Relaxed crystal structures

KCr(SO4)2 (P-3), relaxed in r2SCAN+U:
{"group": "P-3", "cell": {"a": 4.77, "c": 8.022}, "sites": [["K", "1a", 0, 0, 0], ["Cr", "1b", 0, 0, 0.5], ["S", "2d", "1/3", "2/3", 0.2896], ["O", "2d", "1/3", "2/3", 0.1089], ["O", "6g", 0.0595, 0.3561, 0.3519]]}

MnCr2WO8 (Immm), relaxed in r2SCAN+U:
{"group": "Immm", "cell": {"a": 6.33, "b": 6.488, "c": 5.913}, "sites": [["W", "2a", 0, 0, 0], ["Mn", "2c", 0.5, 0.5, 0], ["Cr", "4j", 0.5, 0, 0.2529], ["O", "4e", 0.3003, 0, 0], ["O", "4f", 0.2038, 0.5, 0], ["O", "8l", 0, 0.1913, 0.2476]]}

Cr2VWO8 (Immm), relaxed in PBE+U:
{"group": "Immm", "cell": {"a": 6.034, "b": 6.393, "c": 6.575}, "sites": [["Cr", "4e", 0.2538, 0, 0], ["V", "2c", 0.5, 0.5, 0], ["W", "2d", 0.5, 0, 0.5], ["O", "4g", 0, 0.1981, 0], ["O", "4h", 0, 0.2923, 0.5], ["O", "8m", 0.2596, 0, 0.3062]]}

Cr2TiNbO8 (Imm2), relaxed in PBE+U:
{"group": "Imm2", "cell": {"a": 6.502, "b": 6.587, "c": 5.997}, "sites": [["Nb", "2a", 0, 0, 0.988], ["Cr", "2a", 0, 0, 0.4924], ["Cr", "2b", 0, 0.5, 0.7524], ["Ti", "2b", 0, 0.5, 0.2501], ["O", "4c", 0.3076, 0, -0.0021], ["O", "4c", 0.2972, 0, 0.5014], ["O", "4d", 0, 0.1975, 0.2474], ["O", "4d", 0, 0.198, 0.7496]]}

Cr3TeO8 (Immm), relaxed in r2SCAN+U:
{"group": "Immm", "cell": {"a": 6.292, "b": 6.467, "c": 6.02}, "sites": [["Te", "2a", 0, 0, 0], ["Cr", "2c", 0.5, 0.5, 0], ["Cr", "4j", 0.5, 0, 0.2599], ["O", "4e", 0.3044, 0, 0], ["O", "4f", 0.1995, 0.5, 0], ["O", "8l", 0, 0.1929, 0.2444]]}

Cr3MoO8 (Immm), relaxed in PBE+U:
{"group": "Immm", "cell": {"a": 6.404, "b": 6.554, "c": 5.974}, "sites": [["Mo", "2a", 0, 0, 0], ["Cr", "2c", 0.5, 0.5, 0], ["Cr", "4j", 0.5, 0, 0.2539], ["O", "4e", 0.3037, 0, 0], ["O", "4f", 0.1996, 0.5, 0], ["O", "8l", 0, 0.194, 0.2402]]}

Cr2VMoO8 (Immm), relaxed in r2SCAN+U:
{"group": "Immm", "cell": {"a": 5.941, "b": 6.335, "c": 6.507}, "sites": [["Cr", "4e", 0.2532, 0, 0], ["V", "2c", 0.5, 0.5, 0], ["Mo", "2d", 0.5, 0, 0.5], ["O", "4g", 0, 0.1974, 0], ["O", "4h", 0, 0.2918, 0.5], ["O", "8m", 0.2601, 0, 0.3046]]}

AlCr2WO8 (Imm2), relaxed in PBE+U:
{"group": "Imm2", "cell": {"a": 6.337, "b": 6.531, "c": 5.931}, "sites": [["Al", "2a", 0, 0, 0], ["Cr", "2a", 0, 0, 0.4933], ["Cr", "2b", 0, 0.5, 0.7499], ["W", "2b", 0, 0.5, 0.2483], ["O", "4c", 0.1945, 0, 0.7574], ["O", "4c", 0.1999, 0, 0.2429], ["O", "4d", 0, 0.3021, 0.009], ["O", "4d", 0, 0.3052, 0.492]]}

AlCr2WO8 (Imm2), relaxed in r2SCAN+U:
{"group": "Imm2", "cell": {"a": 6.275, "b": 6.464, "c": 5.862}, "sites": [["Al", "2a", 0, 0, 0], ["Cr", "2a", 0, 0, 0.4922], ["Cr", "2b", 0, 0.5, 0.7488], ["W", "2b", 0, 0.5, 0.2468], ["O", "4c", 0.1946, 0, 0.7567], ["O", "4c", 0.2004, 0, 0.2429], ["O", "4d", 0, 0.3011, 0.0078], ["O", "4d", 0, 0.3045, 0.4919]]}
